Relaxed surfaces of BP (F-43m)

Miller indices refer to the conventional cell with roughly a = 4.5 Å. A slab's termination, or an adsorbate's site, needn't be the most stable one. Unless it was free, the lattice is the bulk crystal's, which may come from another functional.

A (110) slab (6 B and 6 P atoms), relaxed in r2SCAN:
12
Lattice="3.2081 0 0 0 4.5369 0 0 0 21.6602" pbc="T T F"
P 1.604 1.142 6.689
B 0 0.203 7.166
B 1.604 2.224 8.412
P 0 3.327 8.422
P 1.604 1.086 10.018
B 0 4.493 10.039
B 1.604 2.225 11.621
P 0 3.354 11.642
P 1.604 1.059 13.238
B 0 4.493 13.248
B 1.604 2.472 14.495
P 0 3.411 14.971

A (110) slab with H added as an adsorbate (24 B, 1 H and 24 P atoms, net moment 0.8 μB), relaxed in r2SCAN with the first 24 atoms held:
49
Lattice="6.4162 4.5369 0 -6.4162 4.5369 0 0 0 21.6602" pbc="T T F"
P -1.604 1.142 5.439
P 1.604 1.142 5.439
P -1.604 5.679 5.439
P 1.604 5.679 5.439
B 0 0.203 5.916
B -3.208 4.74 5.916
B 0 4.74 5.916
B 3.208 4.74 5.916
B -1.604 2.224 7.162
B 1.604 2.224 7.162
P -3.208 3.327 7.172
P 0 3.327 7.172
P 3.208 3.327 7.172
B -1.604 6.761 7.162
B 1.604 6.761 7.162
P 0 7.864 7.172
B -3.208 4.493 8.789
B 0 4.493 8.789
B 3.208 4.493 8.789
P -4.812 5.623 8.768
P -1.604 5.623 8.768
P 1.604 5.623 8.768
P 4.812 5.623 8.768
B 0 9.03 8.789
B -1.608 2.222 10.375
B 1.603 2.215 10.382
P -0.002 3.346 10.384
P 3.209 3.344 10.381
P -3.213 3.358 10.397
B -1.6 6.76 10.374
B 1.604 6.757 10.378
P 0.006 7.896 10.397
B -3.219 4.509 12.004
B -0.003 4.465 12.002
B 3.211 4.468 11.997
P -1.597 5.584 11.982
P 1.602 5.574 11.991
P 4.807 5.585 11.989
P -4.811 5.65 11.996
B 0.011 9.045 12.006
B 1.605 7 13.231
B -1.635 2.462 13.255
B -1.564 6.992 13.255
B 1.593 2.224 13.619
P -0.007 3.344 13.632
P 3.209 3.315 13.598
P -3.225 3.411 13.714
P 0.019 7.947 13.719
H 1.597 1.495 14.571

A (110) slab with H added as an adsorbate (24 B, 1 H and 24 P atoms, net moment 1 μB), relaxed in r2SCAN with the first 24 atoms held:
49
Lattice="6.4162 4.5369 0 -6.4162 4.5369 0 0 0 21.6602" pbc="T T F"
P -1.604 1.142 5.439
P 1.604 1.142 5.439
P -1.604 5.679 5.439
P 1.604 5.679 5.439
B 0 0.203 5.916
B -3.208 4.74 5.916
B 0 4.74 5.916
B 3.208 4.74 5.916
B -1.604 2.224 7.162
B 1.604 2.224 7.162
P -3.208 3.327 7.172
P 0 3.327 7.172
P 3.208 3.327 7.172
B -1.604 6.761 7.162
B 1.604 6.761 7.162
P 0 7.864 7.172
B -3.208 4.493 8.789
B 0 4.493 8.789
B 3.208 4.493 8.789
P -4.812 5.623 8.768
P -1.604 5.623 8.768
P 1.604 5.623 8.768
P 4.812 5.623 8.768
B 0 9.03 8.789
B -1.601 2.222 10.378
B 1.601 2.226 10.371
P -3.204 3.358 10.399
P -0.001 3.361 10.4
P 3.207 3.353 10.399
B -1.611 6.749 10.371
B 1.611 6.763 10.367
P -0.002 7.883 10.383
B -3.206 4.499 12.003
B -0.011 4.51 12.002
B 3.2 4.471 12.024
P -4.802 5.613 11.996
P -1.608 5.63 11.995
P 1.612 5.601 11.981
P 4.805 5.59 12.006
B 0.012 9.035 11.975
B -1.588 2.484 13.251
B 1.61 2.488 13.268
B 1.679 6.978 13.279
B -1.657 6.9 13.395
P -0.011 7.827 13.565
P 0.003 3.431 13.726
P -3.186 3.426 13.753
P 3.204 3.401 13.763
H 0.044 8.677 14.691

A (110) slab (24 B and 24 P atoms), relaxed in r2SCAN with the first 24 atoms held:
48
Lattice="6.4162 4.5369 0 -6.4162 4.5369 0 0 0 21.6602" pbc="T T F"
P -1.604 1.142 5.439
P 1.604 1.142 5.439
P -1.604 5.679 5.439
P 1.604 5.679 5.439
B 0 0.203 5.916
B -3.208 4.74 5.916
B 0 4.74 5.916
B 3.208 4.74 5.916
B -1.604 2.224 7.162
B 1.604 2.224 7.162
P -3.208 3.327 7.172
P 0 3.327 7.172
P 3.208 3.327 7.172
B -1.604 6.761 7.162
B 1.604 6.761 7.162
P 0 7.864 7.172
B -3.208 4.493 8.789
B 0 4.493 8.789
B 3.208 4.493 8.789
P -4.812 5.623 8.768
P -1.604 5.623 8.768
P 1.604 5.623 8.768
P 4.812 5.623 8.768
B 0 9.03 8.789
B -1.604 2.224 10.372
B 1.605 2.224 10.372
P -3.208 3.355 10.393
P 0.001 3.355 10.393
P 3.209 3.355 10.393
B -1.603 6.761 10.372
B 1.605 6.761 10.372
P 0.001 7.892 10.393
B -3.207 4.492 12.001
B 0.001 4.492 12
B 3.209 4.492 12
P -4.811 5.597 11.99
P -1.603 5.596 11.99
P 1.605 5.596 11.99
P 4.813 5.596 11.99
B 0.001 9.029 12.001
B -1.602 2.471 13.248
B 1.606 2.472 13.248
B -1.603 7.008 13.248
B 1.605 7.008 13.248
P -3.207 3.412 13.725
P 0.002 3.412 13.725
P 3.21 3.412 13.725
P 0.002 7.949 13.725

A (110) slab (24 B and 24 P atoms), relaxed in HSE06+D4 with the first 24 atoms held:
48
Lattice="6.4162 4.5369 0 -6.4162 4.5369 0 0 0 21.6602" pbc="T T F"
P -1.604 1.142 5.439
P 1.604 1.142 5.439
P -1.604 5.679 5.439
P 1.604 5.679 5.439
B 0 0.203 5.916
B -3.208 4.74 5.916
B 0 4.74 5.916
B 3.208 4.74 5.916
B -1.604 2.224 7.162
B 1.604 2.224 7.162
P -3.208 3.327 7.172
P 0 3.327 7.172
P 3.208 3.327 7.172
B -1.604 6.761 7.162
B 1.604 6.761 7.162
P 0 7.864 7.172
B -3.208 4.493 8.789
B 0 4.493 8.789
B 3.208 4.493 8.789
P -4.812 5.623 8.768
P -1.604 5.623 8.768
P 1.604 5.623 8.768
P 4.812 5.623 8.768
B 0 9.03 8.789
B -1.604 2.228 10.351
B 1.604 2.228 10.351
P -3.208 3.349 10.368
P 0 3.349 10.368
P 3.208 3.349 10.368
B -1.604 6.765 10.351
B 1.604 6.765 10.351
P 0 7.886 10.368
P -4.812 5.586 11.939
P -1.604 5.586 11.939
P 1.604 5.586 11.939
P 4.812 5.586 11.939
B -3.208 4.492 11.953
B 0 4.492 11.953
B 3.208 4.492 11.953
B 0 9.029 11.953
B -1.604 2.469 13.179
B 1.604 2.469 13.179
B -1.604 7.006 13.179
B 1.604 7.006 13.179
P -3.208 3.407 13.655
P 0 3.407 13.655
P 3.208 3.407 13.655
P 0 7.944 13.655
